Relaxed structures: amorphous SiO2/HfO2 with an oxide layer of 75% Lu and 25% Y

Each slab has the added oxide between SiO2 below and HfO2 above. Learned potentials melted, quenched and relaxed it. DFT then relaxed only its middle, for up to 12 steps.

A slab (Hf24Lu6O108Si24Y2), relaxed in r2SCAN:
164
Lattice="10.5 0 0 0 10.5 0 0 0 29" pbc="T T F"
O 6.786 10.088 5.189
O 1.712 0.873 5.317
O 9.535 0.22 5.394
O 4.285 0.281 5.382
O 4.627 8.132 5.448
O 7.779 2.079 5.748
O 3.583 2.873 5.741
O 4.343 5.45 5.696
O 2.183 6.984 5.763
Si 5.308 9.598 5.799
Si 8.001 0.454 5.927
Si 3.167 1.306 5.949
Si 0.483 0.132 6.129
O 9.868 6.897 6.073
Si 3.774 6.914 6.16
O 8.024 4.979 6.34
O 0.832 9.074 6.402
Si 4.42 4.039 6.523
Si 0.841 7.464 6.551
Si 7.532 3.424 6.672
O 5.934 3.531 6.73
Si 8.569 6.41 6.962
O 7.524 7.674 7.204
O 5.565 9.463 7.396
O 7.997 10.326 7.456
O 0.487 0.898 7.575
O 3.092 1.121 7.555
O 3.866 6.94 7.804
O 8.294 2.97 8.023
O 3.903 4.361 8.038
Si 7.041 9.083 7.958
O 1.005 6.893 8.075
Si 1.804 0.98 8.52
O 9.058 6.115 8.473
Si 3.947 5.738 8.911
Si 10.437 6.481 9.237
O 1.652 10.175 9.428
O 1.731 2.286 9.473
O 5.411 5.757 9.614
O 7.187 9.155 9.569
Si 7.994 2.774 9.654
Lu 10.175 9.753 9.921
O 0.607 5.194 9.996
O 6.465 2.585 10.113
O 2.957 6.209 10.069
O 10.213 7.734 10.181
O 9.027 1.606 10.352
O 8.556 4.099 10.364
Si 1.918 5.346 10.928
Si 2.14 2.425 11.031
Si 5.734 6.385 11.082
Si 6.663 9.134 11.148
O 2.757 3.948 11.177
O 5.482 7.994 11.225
O 7.322 6.203 11.298
O 3.366 1.528 11.517
Lu 5.179 3.28 11.669
Si 8.105 4.836 11.715
O 10.363 0.009 11.796
Si 9.889 1.528 11.823
O 6.067 10.478 11.799
O 0.757 2.475 11.911
O 7.993 8.704 11.953
O 4.945 5.516 12.178
O 9.503 5.272 12.344
O 1.555 6.049 12.31
O 7.069 3.995 12.642
Lu 4.186 0.082 12.983
Si 0.131 6.165 13.077
O 10.191 7.723 13.15
O 9.151 1.991 13.181
Si 8.677 8.282 13.376
O 5.076 2.067 13.51
Lu 7.221 1.004 13.815
O 7.928 7.095 14.198
O 8.674 9.7 14.179
Y 5.949 5.777 14.293
O 2.556 2.554 14.45
O 5.818 9.983 14.448
O 0.235 5.41 14.484
O 3.475 9.246 14.521
Lu 0.47 2.94 14.613
Si 4.132 2.748 14.827
O 4.575 4.286 14.914
Si 4.815 9.101 15.398
O 5.452 7.592 15.707
O 0.207 1.036 15.837
O 7.738 1.056 15.804
O 7.228 4.872 15.775
Lu 9.12 6.017 15.837
O 4.65 1.818 16.023
Hf 9.158 10.181 16.092
O 10.023 8.273 16.284
O 10.41 3.912 16.414
O 4.865 9.583 17.007
Y 6.102 1.179 17.399
O 7.514 9.49 17.529
O 2.252 2.782 17.649
Hf 6.454 4.616 17.63
O 7.59 6.498 17.647
Hf 1.081 1.08 17.671
O 7.569 2.923 17.689
O 10.162 6.161 17.749
O 2.085 6.363 17.735
O 2.037 9.703 17.665
Hf 6.025 7.927 17.797
Hf 0.752 7.986 17.864
Hf 0.803 4.394 18.075
O 5.031 6.069 18.081
O 9.978 10.332 18.082
O 5.036 3.377 18.341
O 10.422 2.394 18.642
O 4.604 0.88 19.117
Hf 3.497 2.641 19.232
Hf 3.391 6.421 19.215
Hf 3.396 9.798 19.183
Hf 8.651 2.896 19.307
Hf 8.788 6.321 19.293
O 4.619 8.193 19.254
Hf 8.525 9.664 19.286
O 9.888 8.077 19.381
O 9.91 4.596 19.582
O 7.358 4.66 19.638
O 2.094 0.976 19.685
O 7.677 1.025 19.682
O 2.434 4.536 19.673
O 2.113 8.04 19.726
O 7.303 8.016 19.721
O 3.316 2.796 21.382
O 8.568 2.792 21.378
O 3.317 6.295 21.38
O 8.566 6.291 21.379
O 3.316 9.793 21.381
O 8.566 9.79 21.379
O 0.788 2.792 21.577
O 6.039 2.791 21.576
O 0.789 6.294 21.576
O 6.037 6.291 21.574
O 0.788 9.794 21.576
O 6.037 9.792 21.574
Hf 1.901 1.043 21.865
Hf 7.151 1.042 21.861
Hf 1.901 4.545 21.865
Hf 7.152 4.542 21.861
Hf 1.902 8.044 21.864
Hf 7.151 8.042 21.861
Hf 4.566 2.792 22.966
Hf 9.814 2.791 22.965
Hf 4.565 6.291 22.965
Hf 9.814 6.291 22.964
Hf 4.565 9.791 22.965
Hf 9.815 9.791 22.965
O 3.267 1.045 23.339
O 8.517 1.044 23.336
O 3.267 4.548 23.34
O 8.517 4.543 23.337
O 3.268 8.044 23.34
O 8.517 8.042 23.336
O 0.459 1.041 23.389
O 5.71 1.041 23.387
O 0.458 4.542 23.387
O 5.71 4.541 23.387
O 0.459 8.042 23.388
O 5.71 8.041 23.384

A slab (Hf24Lu6O108Si24Y2), relaxed in r2SCAN:
164
Lattice="10.5 0 0 0 10.5 0 0 0 29" pbc="T T F"
O 10.209 9.089 5.245
O 7.659 10.104 5.235
O 9.969 1.146 5.332
O 5.818 1.536 5.35
O 5.078 9.391 5.31
O 4.571 6.675 5.426
O 2.568 8.235 5.445
O 1.618 2.688 5.595
Si 6.171 0 5.811
O 4.926 4.071 5.796
O 2.42 5.132 5.836
Si 9.177 10.267 5.765
Si 4.148 8.184 5.899
O 7.561 3.459 5.984
Si 1.2 8.951 5.959
O 1.77 10.483 5.971
Si 0.911 1.338 6.101
Si 6.017 2.934 6.189
Si 4.015 5.354 6.214
Si 1.333 4.062 6.43
O 10.188 4.301 6.436
Si 8.727 3.839 7.074
O 0.701 8.116 7.263
O 6.209 0.022 7.441
O 9.097 10.41 7.405
O 4.386 8.223 7.522
O 0.667 1.459 7.701
O 5.759 2.565 7.76
O 4.184 5.686 7.823
O 8.077 5.046 7.935
O 8.884 2.545 8.047
O 1.819 3.884 7.951
Si 9.695 1.157 8.291
Si 5.887 1.155 8.551
Si 4.749 7.035 8.582
O 6.361 6.863 8.792
Si 0.97 7.788 8.798
O 1.51 6.267 8.964
Si 7.378 5.651 9.231
Si 1.739 4.702 9.335
O 2.146 8.762 9.345
O 4.559 0.72 9.35
O 7.042 1.331 9.688
O 10.174 8.027 9.742
O 9.844 0.753 9.809
O 3.134 4.434 10.124
O 6.366 4.724 10.117
O 4.285 7.466 10.09
O 0.548 4.151 10.269
O 8.406 6.265 10.288
Si 2.981 8.409 10.667
Si 9.009 7.733 10.843
O 7.676 8.652 10.829
Si 4.299 0.706 10.958
Si 7.089 1.403 11.322
O 3.394 1.985 11.261
O 3.655 9.757 11.288
Si 9.963 0.75 11.426
Lu 6.171 7.371 11.447
Si 3.34 3.586 11.498
Si 6.294 4.298 11.711
O 5.69 0.727 11.793
O 0.206 2.101 11.895
O 7.116 2.938 11.86
Si 0.516 3.683 11.853
O 2.365 7.706 11.918
O 8.395 0.74 11.958
O 0.144 9.967 12.027
O 4.741 4.088 12.121
O 2.058 3.844 12.431
O 9.294 7.489 12.428
O 6.842 5.565 12.552
O 10.005 4.523 12.686
O 5.012 7.764 13.105
Hf 3.016 8.812 13.59
Lu 8.819 5.768 13.775
O 2.947 0.183 13.887
Y 9.826 9.238 13.891
O 1.226 8.554 14.367
O 10.058 0.735 14.792
Lu 1.663 1.442 15.026
Hf 5.391 7.178 14.976
O 8.655 4.15 15.26
O 7.441 6.76 15.308
O 3.473 7.731 15.308
O 5.947 9.067 15.326
O 10.158 6.394 15.417
O 1.508 3.557 15.506
O 5.077 5.215 15.633
Lu 1.492 7.568 16.229
Hf 10.361 4.333 16.254
O 9.622 8.922 16.327
O 3.313 1.718 16.377
Lu 6.872 4.382 16.439
O 7.437 0.52 16.491
Hf 9.491 0.611 16.688
Y 3.591 3.865 16.712
Si 6.28 9.892 16.665
Hf 8.634 7.239 16.943
O 1.054 0.713 17.036
O 2.082 5.69 17.212
O 9.759 2.652 17.313
O 5.754 2.958 17.443
O 4.926 10.237 17.472
O 7.114 8.746 17.598
O 9.83 5.68 17.74
Hf 3.027 0.405 17.829
O 7.076 5.924 17.869
O 1.885 8.928 17.883
O 4.036 4.528 18.834
O 9.373 10.495 18.834
O 9.258 7.879 19.046
O 3.713 1.68 19.133
Hf 2.567 5.888 19.119
O 4.113 7.063 19.204
Hf 5.566 2.267 19.316
Hf 0.513 9.193 19.317
Lu 10.461 2.301 19.38
Hf 5.684 5.879 19.392
Hf 7.678 9.28 19.436
Hf 9.758 5.537 19.735
O 6.729 0.57 19.848
O 9.033 3.833 19.802
O 1.117 4.33 19.758
O 1.342 0.45 19.869
O 6.369 4.017 20
O 1.226 7.313 19.955
O 6.796 7.54 20.027
O 0.081 2.27 21.578
O 5.332 2.273 21.582
O 0.086 5.773 21.58
O 5.335 5.771 21.581
O 0.084 9.275 21.58
O 5.335 9.274 21.582
O 2.61 2.272 21.779
O 7.861 2.271 21.777
O 2.614 5.771 21.778
O 7.863 5.772 21.775
O 2.613 9.273 21.778
O 7.861 9.272 21.784
Hf 1.499 0.521 22.063
Hf 6.75 0.522 22.067
Hf 1.499 4.022 22.064
Hf 6.749 4.022 22.064
Hf 1.501 7.522 22.064
Hf 6.75 7.521 22.066
Hf 4.085 2.271 23.169
Hf 9.336 2.27 23.165
Hf 4.087 5.77 23.168
Hf 9.336 5.77 23.165
Hf 4.087 9.272 23.167
Hf 9.339 9.271 23.169
O 0.134 0.523 23.537
O 5.383 0.523 23.54
O 0.132 4.021 23.535
O 5.382 4.021 23.538
O 0.134 7.523 23.536
O 5.383 7.52 23.538
O 2.941 0.522 23.59
O 8.193 0.523 23.593
O 2.94 4.022 23.593
O 8.191 4.022 23.588
O 2.943 7.522 23.59
O 8.192 7.519 23.592

A slab (Hf24Lu6O108Si24Y2), relaxed in r2SCAN:
164
Lattice="10.5 0 0 0 10.5 0 0 0 29" pbc="T T F"
O 7.376 3.233 5.052
O 6.539 0.26 5.46
Si 7.037 1.801 5.838
O 9.09 5.178 5.953
O 6.461 5.6 6.006
Si 7.638 4.477 6.093
O 8.537 1.467 6.365
O 10.352 9.984 6.422
O 4.227 7.091 6.466
O 6.605 8.215 6.525
O 0.634 2.072 6.646
O 5.668 2.308 6.577
O 10.481 7.232 6.681
Si 6.073 9.755 6.677
Si 5.798 6.813 6.835
O 4.453 9.65 6.814
O 2.06 8.692 6.947
Si 9.944 0.983 6.952
O 3.15 3.108 7.043
O 0.946 4.693 7.054
Si 10.15 5.696 7.078
Si 0.469 8.68 7.198
Si 3.575 8.362 7.284
Si 1.544 3.213 7.383
O 7.687 3.846 7.591
Si 4.573 2.698 7.703
O 6.627 10.364 8.093
O 5.784 6.479 8.443
O 9.738 0.863 8.552
O 5.279 3.87 8.618
O 9.519 5.755 8.571
O 4.537 1.378 8.659
O 0.088 8.867 8.78
O 3.736 7.984 8.873
O 1.504 2.949 8.971
Si 6.876 3.673 8.976
Si 5.978 0.838 9.225
Si 0.553 1.616 9.434
O 1.575 0.361 9.544
O 6.979 2.125 9.473
Si 4.728 6.935 9.625
Si 8.701 5.841 9.94
O 7.508 4.71 10.039
O 8.099 7.331 10.118
Si 0.974 9.406 10.053
O 4.015 5.756 10.486
O 5.629 0.07 10.554
O 5.582 7.718 10.746
O 2.095 8.607 10.814
O 0.071 1.981 10.957
O 9.575 5.463 11.246
O 10.377 9.887 11.245
Si 7.073 7.723 11.333
O 1.647 5.582 11.447
Si 3.203 5.554 11.912
O 7.341 9.252 11.896
Si 0.306 0.771 12.029
Si 5.995 10.284 12.103
Si 0.309 6.016 12.209
O 7.462 6.828 12.606
O 0.158 7.56 12.573
O 1.767 0.711 12.692
O 6.571 1.049 12.829
O 3.472 4.227 12.808
Y 2.804 8.914 12.82
O 4.776 9.562 12.824
O 3.47 6.77 12.987
O 9.662 0.711 13.202
Lu 9.169 8.906 13.219
Y 8.214 4.971 13.402
O 10.476 5.174 13.542
O 8.242 2.887 13.713
Lu 2.514 2.518 13.861
Si 9.435 1.99 14.288
O 0.329 2.728 14.497
O 4.221 1.6 14.619
Lu 6.311 1.93 14.633
O 5.976 4.26 14.841
Lu 4.067 5.663 14.864
O 8.06 8.976 15.024
O 0.175 9.132 14.966
O 5.802 7.003 15.193
O 2.579 4.133 15.445
O 2.701 9.263 15.364
O 8.716 1.24 15.545
O 8.639 5.374 15.489
O 1.639 6.826 15.496
Lu 0.334 5.059 15.662
O 5.847 0.114 15.803
Si 1.379 8.382 15.831
Hf 3.88 0.244 16.246
O 2.337 1.639 16.192
Hf 6.417 8.641 16.189
Hf 6.757 5.448 16.28
Hf 9.38 10.053 16.368
Si 2.37 3.139 16.761
O 4.677 5.682 17.182
O 0.92 3.654 17.265
O 0.726 8.535 17.338
O 4.622 8.93 17.309
O 7.251 7.108 17.414
O 0.112 0.532 17.515
O 7.801 9.688 17.555
O 3.62 3.346 17.786
O 7.382 4.448 17.946
O 3.829 0.629 18.333
O 0.466 6.061 18.451
Hf 4.139 5.908 19.067
Hf 7.421 6.157 19.24
O 2.821 7.49 19.157
Hf 0.69 7.75 19.201
Hf 4.036 9.213 19.212
Lu 0.525 4.094 19.328
Hf 0.416 0.841 19.365
O 5.9 2.189 19.425
O 9.451 2.311 19.352
Hf 7.576 9.147 19.448
Hf 3.906 2.348 19.453
Hf 7.614 3.111 19.485
O 5.742 7.421 19.483
O 8.885 7.56 19.512
O 1.836 2.2 19.582
O 2.573 4.818 19.898
O 5.796 4.881 19.943
O 2.004 9.897 19.861
O 8.918 4.818 19.962
O 5.785 9.989 19.95
O 9.259 10.127 19.951
O 7.484 3.458 21.547
O 0.481 8.704 21.55
O 3.99 8.705 21.548
O 7.48 8.706 21.55
O 0.487 3.453 21.553
O 3.981 3.453 21.552
O 0.483 0.729 21.75
O 3.986 0.729 21.743
O 7.484 0.734 21.734
O 0.486 5.978 21.745
O 3.984 5.981 21.741
O 7.483 5.981 21.742
Hf 2.235 4.864 22.037
Hf 5.733 4.865 22.032
Hf 9.234 4.867 22.033
Hf 2.233 10.116 22.033
Hf 5.736 10.113 22.032
Hf 9.231 10.116 22.033
Hf 0.484 2.202 23.137
Hf 3.986 2.198 23.134
Hf 7.484 2.2 23.129
Hf 0.484 7.45 23.133
Hf 3.985 7.45 23.132
Hf 7.483 7.45 23.134
O 2.233 3.492 23.511
O 5.732 3.491 23.503
O 9.232 3.494 23.504
O 2.234 8.743 23.502
O 5.733 8.742 23.508
O 9.229 8.743 23.505
O 5.738 1.049 23.557
O 2.236 1.051 23.56
O 9.229 1.052 23.56
O 2.236 6.302 23.561
O 5.732 6.3 23.559
O 9.234 6.302 23.559

A slab (Hf24Lu6O108Si24Y2), relaxed in r2SCAN:
164
Lattice="10.5 0 0 0 10.5 0 0 0 29" pbc="T T F"
O 6.931 1.698 5.219
O 6.355 4.455 5.448
O 7.755 9.486 5.443
O 8.863 3.273 5.568
O 6.727 7.056 5.718
O 9.401 7.14 5.806
Si 7.271 3.165 5.863
Si 6.895 0.259 6.02
O 5.298 10.439 6.023
O 0.881 2.665 6.056
O 4.234 6.1 6.133
Si 8.002 7.991 6.105
Si 5.842 5.8 6.264
O 1.516 6.285 6.271
O 3.029 1.208 6.641
Si 10.006 3.238 6.705
O 3.01 3.944 6.663
Si 10.464 6.344 6.812
Si 2.876 5.554 6.857
Si 2.219 2.569 6.975
Si 4.367 0.51 7.226
O 10.113 4.796 7.151
O 7.133 3.147 7.476
O 7.339 0.576 7.579
O 8.03 8.326 7.689
O 6.109 5.636 7.851
O 9.803 2.257 8.023
O 5.075 1.674 8.129
O 10.271 7.116 8.236
O 4.183 9.731 8.188
Si 6.678 1.872 8.346
O 2.779 5.827 8.456
O 1.797 2.549 8.555
Si 8.895 7.682 8.894
Si 0.345 2.059 9.225
Si 6.263 6.374 9.263
O 5.096 7.521 9.407
O 0.368 0.505 9.648
O 7.806 6.746 9.615
Si 4.835 9.142 9.608
O 6.951 2.045 9.922
O 9.418 8.767 9.947
Si 2.435 5.961 10.016
O 6.037 5.143 10.248
O 2.162 7.521 10.249
O 6.175 9.646 10.279
O 1.132 5.126 10.414
O 10.381 2.924 10.499
O 3.55 9.641 10.677
Si 10.155 9.982 10.719
O 3.587 5.453 11.048
Si 6.382 2.223 11.438
O 4.985 3.157 11.37
Si 0.902 3.84 11.378
Si 5 4.808 11.393
Si 2.362 8.635 11.377
Lu 3.482 1.365 11.545
O 0.961 9.435 11.54
O 2.206 2.946 11.61
O 9.073 0.085 11.713
O 5.596 0.939 12.074
Lu 7.192 9.83 12.237
O 7.557 2.696 12.402
O 0.242 4.379 12.744
O 5.701 5.282 12.741
O 2.892 8.166 12.786
O 2.496 0.627 13.271
O 8.143 8.071 13.333
O 5.733 8.706 13.902
O 7.523 0.423 14.258
Si 1.241 0.759 14.313
O 10.434 1.682 14.265
Hf 8.108 2.398 14.296
Si 0.173 4.807 14.298
Si 5.855 5.059 14.337
Y 3.716 9.386 14.308
O 10.489 6.369 14.535
Si 6.983 7.86 14.46
O 6.615 3.712 14.763
O 4.329 5.183 14.849
Lu 9.777 8.23 14.812
O 0.824 9.73 14.791
O 6.689 6.345 14.897
O 9.44 3.932 14.98
O 1.485 4.275 15.162
O 4.94 0.434 15.575
O 2.052 1.164 15.728
O 7.692 8.61 15.765
Hf 6.826 10.477 16.18
O 7.676 1.792 16.308
Hf 3.2 4.694 16.326
O 3.053 8.985 16.297
Lu 0.202 2.756 16.356
O 4.584 3.181 16.817
Hf 3.851 1.378 16.965
O 10.363 8.38 16.977
Hf 1.204 9.921 16.953
O 10.252 0.843 17.144
O 2.267 6.333 17.053
O 2.086 3.238 17.489
O 4.598 5.793 17.663
O 5.499 8.861 17.7
Y 6.671 2.953 17.831
Hf 3.819 7.725 17.794
O 9.25 3.185 18.024
O 5.488 1.011 18.125
Hf 0.671 6.811 18.212
O 2.412 0.634 18.285
O 9.19 6.429 18.26
O 7.84 10.303 18.303
O 2.009 8.496 18.457
Hf 9.274 1.269 18.962
Lu 8.959 8.511 18.974
O 6.834 4.778 19.133
O 0.727 5.04 19.249
Hf 1.875 3.531 19.403
Hf 5.913 9.8 19.393
O 0.021 10.152 19.378
Lu 8.961 4.754 19.503
Hf 5.021 5.353 19.589
O 7.587 2.172 19.814
O 3.849 3.729 19.803
O 4.012 7.132 19.795
O 0.421 2.286 19.933
O 7.145 8.182 19.936
O 3.994 9.779 19.925
Hf 2.031 9.945 19.87
O 0.274 7.65 19.973
O 2.099 0.87 21.513
O 5.602 0.871 21.512
O 9.097 0.864 21.51
O 2.093 6.119 21.51
O 5.6 6.121 21.508
O 9.102 6.114 21.508
O 2.1 3.395 21.701
O 5.599 3.397 21.698
O 9.099 3.39 21.704
O 2.099 8.645 21.702
O 5.599 8.647 21.699
O 9.101 8.642 21.701
Hf 0.349 2.276 21.993
Hf 3.849 2.28 21.993
Hf 7.348 2.277 21.994
Hf 0.348 7.525 21.994
Hf 3.848 7.531 21.991
Hf 7.348 7.528 21.989
Hf 2.099 4.863 23.092
Hf 5.599 4.864 23.089
Hf 9.099 4.862 23.093
Hf 2.099 10.112 23.094
Hf 5.6 10.113 23.093
Hf 9.099 10.111 23.093
O 0.347 0.902 23.465
O 3.849 0.905 23.464
O 7.349 0.904 23.468
O 0.35 3.711 23.519
O 3.85 3.714 23.519
O 7.346 3.714 23.519
O 0.346 6.153 23.469
O 3.847 6.155 23.46
O 7.348 6.155 23.46
O 0.35 8.961 23.52
O 3.85 8.963 23.52
O 7.348 8.963 23.516

A slab (Hf24Lu6O108Si24Y2), relaxed in r2SCAN:
164
Lattice="10.5 0 0 0 10.5 0 0 0 29" pbc="T T F"
O 0.493 5.216 5.035
O 2.573 7.153 5.223
O 10.473 7.84 5.478
O 10.097 2.412 5.638
Si 1.056 6.641 5.66
O 5.292 7.533 5.742
O 3.752 9.564 5.775
O 7.954 8.522 5.888
Si 0.107 3.94 6.027
O 7.368 5.939 6.102
Si 3.743 7.962 6.075
O 5.491 1.182 6.241
Si 6.806 7.455 6.358
Si 9.496 8.738 6.43
O 10.063 10.273 6.365
O 2.925 1.389 6.514
Si 4.159 0.345 6.667
Si 9.605 1.288 6.747
O 1.523 3.655 6.731
O 8.011 1.134 6.775
O 6.892 3.44 6.895
O 9.396 4.462 6.964
Si 7.82 4.749 7.128
Si 6.64 1.864 7.172
O 1.114 6.364 7.252
Si 2.595 2.684 7.404
O 3.295 7.754 7.639
O 3.906 3.559 7.723
O 6.683 7.696 7.97
O 9.544 8.254 7.991
O 10.08 1.79 8.241
O 5.128 5.672 8.191
O 4.412 10.347 8.203
Si 2.109 6.927 8.384
O 7.615 5.301 8.646
O 6.284 1.548 8.738
O 0.964 10.177 8.735
O 2.072 2.208 8.84
Si 4.027 4.717 8.844
Si 6.416 6.373 8.854
O 2.705 5.609 9.1
Si 0.101 8.841 9.141
Si 0.784 1.242 9.166
Si 5.282 0.492 9.431
O 1.238 7.74 9.461
O 4.335 4.096 10.294
O 6.182 6.648 10.387
O 5.99 9.867 10.35
O 4.511 1.456 10.513
O 9.86 9.208 10.537
O 0.207 1.238 10.693
Si 9.705 0.12 11.337
O 8.145 0.492 11.339
Si 4.65 2.899 11.298
O 2.862 9.931 11.647
Si 6.841 10.095 11.77
O 3.26 6.986 11.908
O 6.094 3.259 11.962
Lu 5.614 7.164 12.218
Si 2.912 8.505 12.387
O 7.163 8.67 12.435
O 3.664 2.582 12.54
O 5.892 0.489 12.735
Hf 3.964 0.623 12.877
O 10.124 10.392 12.902
O 7.998 4.553 13.071
O 10.359 5.994 13.125
O 4.358 8.726 13.24
Si 6.46 4.1 13.286
O 1.635 8.315 13.35
O 5.425 5.387 13.481
Lu 1.928 6.155 13.569
Si 9.124 5.342 13.948
Y 9.941 8.272 14.234
Si 10.14 0.884 14.254
O 0.956 1.847 14.31
O 8.716 1.519 14.504
O 8.349 6.615 14.608
O 2.652 4.424 14.709
O 3.672 0.296 14.803
O 6.202 3.444 14.778
O 9.699 4.278 15.042
O 0.106 10.209 15.331
O 0.927 7.011 15.428
Lu 4.415 8.834 15.373
Hf 4.627 4.746 15.497
Hf 1.106 3.479 15.581
O 3.458 6.689 15.669
O 8.575 8.9 15.854
Lu 1.968 0.401 16.134
Lu 8.158 2.9 16.055
O 6.01 5.951 16.292
Si 2.11 7.326 16.485
Hf 7.644 7.304 16.511
O 2.651 8.876 16.574
O 5.929 8.752 16.729
O 10.023 2.131 16.765
O 2.251 2.359 16.797
O 7.348 1.286 17.284
O 4.711 3.84 17.308
O 9.166 6.354 17.262
Y 9.226 10.407 17.3
O 1.011 4.387 17.387
O 1.585 6.979 17.985
O 0.985 0.405 18.11
O 7.174 3.915 18.093
Hf 5.841 2.059 18.266
O 4.721 0.415 18.366
Hf 0.794 2.499 18.374
Hf 5.65 5.501 18.376
O 6.867 7.174 18.481
Hf 10.413 5.578 18.57
O 4.2 6.826 18.729
Hf 5.261 8.853 18.704
O 8.999 8.925 18.845
O 9.718 3.606 19.057
O 3.634 8.999 19.786
Lu 2.322 0.141 19.871
O 8.791 5.825 19.889
Hf 2.435 7.362 19.91
Hf 7.945 3.952 20.026
Hf 8.137 7.737 20.047
O 6.53 2.29 20.08
O 1.378 2.068 20.192
O 6.266 5.265 20.227
O 1.117 5.793 20.21
O 1.164 8.895 20.244
O 6.475 8.991 20.229
O 4.572 0.331 21.859
O 9.823 0.328 21.855
O 4.572 3.834 21.861
O 9.824 3.829 21.851
O 4.571 7.33 21.862
O 9.821 7.328 21.852
O 7.102 0.327 22.046
O 7.102 3.827 22.047
O 1.852 0.327 22.059
O 1.853 3.826 22.055
O 1.852 7.329 22.057
O 7.099 7.325 22.053
Hf 0.739 2.076 22.341
Hf 5.987 2.076 22.337
Hf 0.74 5.577 22.337
Hf 5.985 5.574 22.345
Hf 0.738 9.076 22.34
Hf 5.987 9.077 22.339
Hf 3.326 0.327 23.447
Hf 8.573 0.325 23.437
Hf 3.325 3.827 23.448
Hf 8.575 3.824 23.436
Hf 3.325 7.327 23.449
Hf 8.576 7.323 23.438
O 4.622 2.08 23.813
O 9.87 2.079 23.811
O 4.622 5.578 23.823
O 9.871 5.574 23.808
O 4.624 9.079 23.818
O 9.871 9.073 23.811
O 2.179 2.077 23.872
O 7.429 2.074 23.86
O 2.179 5.577 23.868
O 7.43 5.573 23.866
O 2.181 9.078 23.872
O 7.43 9.078 23.861

A slab (Hf24Lu6O108Si24Y2), relaxed in r2SCAN:
164
Lattice="10.5 0 0 0 10.5 0 0 0 29" pbc="T T F"
O 1.396 0.926 5.209
O 4.021 1.155 5.251
O 2.792 8.955 5.256
O 6.609 2.054 5.405
O 0.823 3.657 5.515
Si 2.76 0.124 5.67
O 9.337 1.757 5.657
O 4.261 6.503 5.706
O 4.731 3.863 5.78
Si 0.438 2.083 5.899
Si 5.057 2.26 5.937
O 1.676 6.366 6.104
Si 2.963 7.455 6.087
O 9.622 5.495 6.316
Si 7.914 2.068 6.41
Si 0.707 5.04 6.453
Si 5.08 5.308 6.505
O 6.716 5.609 6.517
O 8.079 3.522 7.114
Si 8.201 5.135 7.086
O 2.84 0.066 7.289
O 0.707 1.94 7.481
O 7.493 1.018 7.6
O 5.08 1.998 7.55
O 3.342 8.028 7.564
O 5.368 9.921 7.864
O 1.086 4.467 7.965
O 4.499 5.243 8.034
Si 3.788 9.513 8.057
Si 6.01 0.874 8.279
O 8.447 5.785 8.543
Si 0.792 3.009 8.684
O 9.236 8.184 9.545
O 2.113 2.734 9.57
Si 4.607 5.428 9.606
O 10.035 2.775 9.676
O 3.565 9.461 9.658
O 6.14 1.335 9.814
Si 8.987 6.619 9.796
O 10.096 0.135 9.975
O 10.357 5.904 10.255
O 5.257 6.608 10.332
O 1.195 8.553 10.383
O 3.874 4.36 10.494
Si 10.163 9.105 10.555
Si 9.844 1.531 10.748
O 7.055 3.822 10.692
Si 2.573 3.471 10.929
Si 2.642 9.043 10.938
Si 6.864 2.207 10.984
O 7.9 6.367 10.984
O 8.326 1.601 11.288
O 1.456 4.422 11.569
Si 7.727 4.922 11.737
Si 0.104 5.301 11.743
O 2.374 10.388 11.767
O 0.414 1.666 11.959
O 2.96 2.386 12.025
O 3.3 7.979 11.976
O 9.245 4.444 12.138
O 9.636 9.045 12.053
O 5.888 2.117 12.239
Si 1.9 1.228 12.476
Lu 5.281 6.936 12.575
O 0.367 6.43 12.82
O 6.779 5.254 12.989
Si 5.816 2.039 13.845
O 3.959 5.987 13.833
Lu 2.085 7.118 13.765
O 6.306 8.346 13.779
O 2.005 1.019 14.042
Lu 9.216 8.45 14.008
O 5.58 0.441 14.207
O 7.168 2.554 14.548
O 4.5 2.684 14.5
Si 6.375 9.598 14.801
O 0.597 8.14 14.939
O 7.948 9.961 14.992
Y 7.487 4.846 15.24
O 8.869 6.637 15.186
O 10.25 1.124 15.384
Lu 3.678 4.52 15.381
O 1.768 5.724 15.427
Si 1.303 1.273 15.53
O 2.106 2.641 16.002
Y 4.041 1.001 16.086
Lu 8.384 1.59 16.081
O 9 3.766 16.217
O 5.612 4.568 16.184
Hf 0.11 6.524 16.158
O 5.513 9.516 16.178
O 2.077 0.048 16.334
O 4.141 2.527 17.705
O 0.189 7.875 17.693
O 7.763 0.194 17.794
O 7.282 2.686 17.864
O 3.721 5.131 17.869
O 0.201 5.281 17.865
O 3.729 7.965 17.875
O 0.135 2.614 18.012
O 7.395 5.275 17.997
O 7.313 8.089 18.029
Lu 1.974 3.75 18.076
O 3.888 10.46 18.079
Hf 5.603 3.983 18.182
Hf 5.471 9.017 18.243
Hf 2.069 9.3 18.225
O 0.241 10.348 18.177
Hf 9.032 3.88 18.293
Hf 9.055 9.172 18.414
Hf 3.693 6.485 19.407
Hf 7.318 1.315 19.506
Hf 0.31 6.508 19.545
Hf 7.296 6.585 19.514
Hf 0.294 1.319 19.552
Hf 3.914 1.365 19.551
O 2.144 2.343 19.623
O 1.958 7.706 19.588
O 5.467 7.595 19.685
O 8.987 2.427 19.817
O 5.604 2.464 19.773
O 9.101 7.677 19.784
O 5.53 5.143 19.886
O 1.992 5.165 19.928
O 2.111 10.358 19.942
O 5.692 10.351 19.858
O 9.1 5.153 19.966
O 8.988 10.372 20.029
O 0.307 1.023 21.625
O 3.817 1.023 21.627
O 7.307 1.024 21.628
O 0.311 6.274 21.625
O 3.815 6.272 21.626
O 7.309 6.274 21.626
O 0.311 3.743 21.814
O 3.813 3.742 21.816
O 7.316 3.744 21.818
O 0.307 8.995 21.828
O 3.811 8.994 21.825
O 7.305 8.993 21.827
Hf 2.063 4.857 22.103
Hf 5.564 4.86 22.103
Hf 9.063 4.858 22.104
Hf 2.059 10.105 22.109
Hf 5.559 10.11 22.114
Hf 9.056 10.107 22.111
Hf 0.309 2.271 23.208
Hf 3.811 2.271 23.21
Hf 7.311 2.272 23.212
Hf 0.308 7.517 23.215
Hf 3.81 7.518 23.214
Hf 7.306 7.518 23.215
O 2.059 0.972 23.581
O 5.56 0.975 23.591
O 9.057 0.972 23.584
O 2.06 3.413 23.628
O 5.562 3.418 23.629
O 9.064 3.416 23.634
O 2.059 6.218 23.581
O 5.56 6.22 23.585
O 9.06 6.22 23.583
O 2.059 8.661 23.637
O 5.556 8.665 23.643
O 9.055 8.662 23.639
